Relaxed structures from a DFT study of the reaction SiCl3CH3(g) → SiCl2CH3* + Cl* (dissociative adsorption) at two neighbouring atoms of a step's edge (bare C and bare C) on otherwise H-covered 4H-SiC(0001) with bilayer steps

They can include metastable forms and reference structures, such as a clean host or a free molecule. Learned potentials proposed many of the starting structures, and made any amorphous part.

A slab (C81Cl3H65Si81, net moment 2 μB), relaxed in r2SCAN+rVV10 with the first 96 atoms held:
230
Lattice="12.2996 0 0 0 21.3035 0 0 0 25" pbc="T T F"
H 0 1.775 6
H 3.075 1.775 6
H 6.15 1.775 6
H 9.225 1.775 6
H 1.537 4.438 6
H 4.612 4.438 6
H 7.687 4.438 6
H 10.762 4.438 6
H 0 7.101 6
H 3.075 7.101 6
H 6.15 7.101 6
H 9.225 7.101 6
H 1.537 9.764 6
H 4.612 9.764 6
H 7.687 9.764 6
H 10.762 9.764 6
H 0 12.427 6
H 3.075 12.427 6
H 6.15 12.427 6
H 9.225 12.427 6
H 1.537 15.09 6
H 4.612 15.09 6
H 7.687 15.09 6
H 10.762 15.09 6
H 0 17.753 6
H 3.075 17.753 6
H 6.15 17.753 6
H 9.225 17.753 6
H 1.537 20.416 6
H 4.612 20.416 6
H 7.687 20.416 6
H 10.762 20.416 6
C 0 1.775 7.08
C 3.075 1.775 7.08
C 6.15 1.775 7.08
C 9.225 1.775 7.08
C 1.537 4.438 7.08
C 4.612 4.438 7.08
C 7.687 4.438 7.08
C 10.762 4.438 7.08
C 0 7.101 7.08
C 3.075 7.101 7.08
C 6.15 7.101 7.08
C 9.225 7.101 7.08
C 1.537 9.764 7.08
C 4.612 9.764 7.08
C 7.687 9.764 7.08
C 10.762 9.764 7.08
C 0 12.427 7.08
C 3.075 12.427 7.08
C 6.15 12.427 7.08
C 9.225 12.427 7.08
C 1.537 15.09 7.08
C 4.612 15.09 7.08
C 7.687 15.09 7.08
C 10.762 15.09 7.08
C 0 17.753 7.08
C 3.075 17.753 7.08
C 6.15 17.753 7.08
C 9.225 17.753 7.08
C 1.537 20.416 7.08
C 4.612 20.416 7.08
C 7.687 20.416 7.08
C 10.762 20.416 7.08
Si 0 0 7.707
Si 3.075 0 7.707
Si 6.15 0 7.707
Si 9.225 0 7.707
Si 1.537 2.663 7.707
Si 4.612 2.663 7.707
Si 7.687 2.663 7.707
Si 10.762 2.663 7.707
Si 0 5.326 7.707
Si 3.075 5.326 7.707
Si 6.15 5.326 7.707
Si 9.225 5.326 7.707
Si 1.537 7.989 7.707
Si 4.612 7.989 7.707
Si 7.687 7.989 7.707
Si 10.762 7.989 7.707
Si 0 10.652 7.707
Si 3.075 10.652 7.707
Si 6.15 10.652 7.707
Si 9.225 10.652 7.707
Si 1.537 13.315 7.707
Si 4.612 13.315 7.707
Si 7.687 13.315 7.707
Si 10.762 13.315 7.707
Si 0 15.978 7.707
Si 3.075 15.978 7.707
Si 6.15 15.978 7.707
Si 9.225 15.978 7.707
Si 1.537 18.641 7.707
Si 4.612 18.641 7.707
Si 7.687 18.641 7.707
Si 10.762 18.641 7.707
C 0 0.006 9.546
C 3.075 0.007 9.546
C 6.15 0.007 9.546
C 9.225 0.007 9.546
C 1.537 2.65 9.578
C 10.762 2.65 9.578
C 4.612 2.651 9.579
C 7.687 2.651 9.579
C 0 5.298 9.602
C 3.074 5.298 9.603
C 6.15 5.299 9.604
C 9.225 5.298 9.603
C 1.538 7.97 9.604
C 4.612 7.963 9.6
C 7.687 7.963 9.599
C 10.762 7.97 9.604
C 0 10.645 9.609
C 3.073 10.646 9.606
C 6.15 10.647 9.603
C 9.227 10.646 9.605
C 1.538 13.32 9.596
C 4.613 13.32 9.597
C 7.687 13.32 9.597
C 10.762 13.321 9.595
C 0 15.994 9.6
C 3.075 15.994 9.601
C 6.15 15.994 9.6
C 9.224 15.994 9.6
C 1.538 18.677 9.649
C 4.613 18.677 9.65
C 7.687 18.677 9.65
C 10.762 18.677 9.649
Si 0 1.756 10.172
Si 3.075 1.757 10.172
Si 6.15 1.757 10.172
Si 9.225 1.757 10.172
Si 1.537 4.401 10.231
Si 4.612 4.402 10.232
Si 7.688 4.402 10.232
Si 10.762 4.401 10.231
Si 0 7.067 10.235
Si 3.073 7.068 10.238
Si 6.15 7.068 10.241
Si 9.226 7.068 10.239
Si 1.537 9.746 10.244
Si 10.762 9.746 10.246
Si 4.613 9.754 10.229
Si 7.688 9.754 10.23
Si 0 12.43 10.206
Si 3.076 12.428 10.209
Si 6.15 12.427 10.213
Si 9.225 12.428 10.211
Si 1.538 15.1 10.214
Si 4.613 15.1 10.212
Si 7.687 15.099 10.216
Si 10.762 15.1 10.215
Si 0 17.771 10.245
Si 3.075 17.772 10.245
Si 6.15 17.771 10.245
Si 9.225 17.771 10.245
Si 1.538 20.496 10.257
Si 4.613 20.497 10.258
Si 7.687 20.497 10.258
Si 10.762 20.496 10.257
H 3.077 12.45 11.7
H 6.148 12.437 11.703
H 9.228 12.45 11.7
H 0 12.464 11.698
H 1.539 15.092 11.705
H 4.613 15.092 11.704
H 7.685 15.092 11.707
H 10.762 15.092 11.705
H 0 17.736 11.736
H 3.075 17.735 11.736
H 6.149 17.735 11.737
H 9.225 17.736 11.737
C 0 1.586 12.048
C 3.075 1.587 12.048
C 6.15 1.589 12.048
C 9.225 1.588 12.048
C 1.536 4.292 12.118
C 4.611 4.294 12.12
C 7.689 4.295 12.12
C 10.764 4.292 12.118
C 0 6.994 12.123
C 3.068 6.989 12.129
C 6.149 6.984 12.133
C 9.232 6.99 12.128
C 4.609 9.505 12.061
C 7.693 9.504 12.058
C 1.532 9.644 12.121
C 10.767 9.644 12.122
Si 1.538 0.518 12.347
Si 4.613 0.52 12.348
Si 7.687 0.52 12.347
Si 10.762 0.518 12.347
H 1.527 10.659 12.542
H 10.771 10.659 12.544
Si 0 3.36 12.72
Si 3.074 3.362 12.721
Si 6.15 3.365 12.721
Si 9.226 3.363 12.721
Si 1.531 6.082 12.74
Si 4.607 6.085 12.744
Si 7.694 6.086 12.744
Si 10.768 6.082 12.739
Si -0.001 8.772 12.752
Si 3.061 8.78 12.76
Si 6.154 8.791 12.77
Si 9.237 8.781 12.764
H 1.538 21.201 13.698
H 4.613 21.203 13.699
H 7.687 21.203 13.699
H 10.762 21.201 13.698
H 4.58 11.535 13.814
H 4.686 13.303 13.77
H 0 3.348 14.21
H 3.073 3.35 14.211
H 6.15 3.352 14.211
H 9.226 3.35 14.211
H 1.528 6.089 14.231
H 4.603 6.09 14.235
H 7.696 6.091 14.235
H 10.771 6.088 14.23
H 0.002 8.772 14.243
H 3.082 8.796 14.25
H 6.149 8.812 14.258
H 9.219 8.786 14.252
Cl 7.817 12.109 14.37
C 4.64 12.435 14.431
H 3.742 12.506 15.047
Si 6.132 12.372 15.501
Cl 6.343 14.109 16.547
Cl 6.009 10.828 16.826
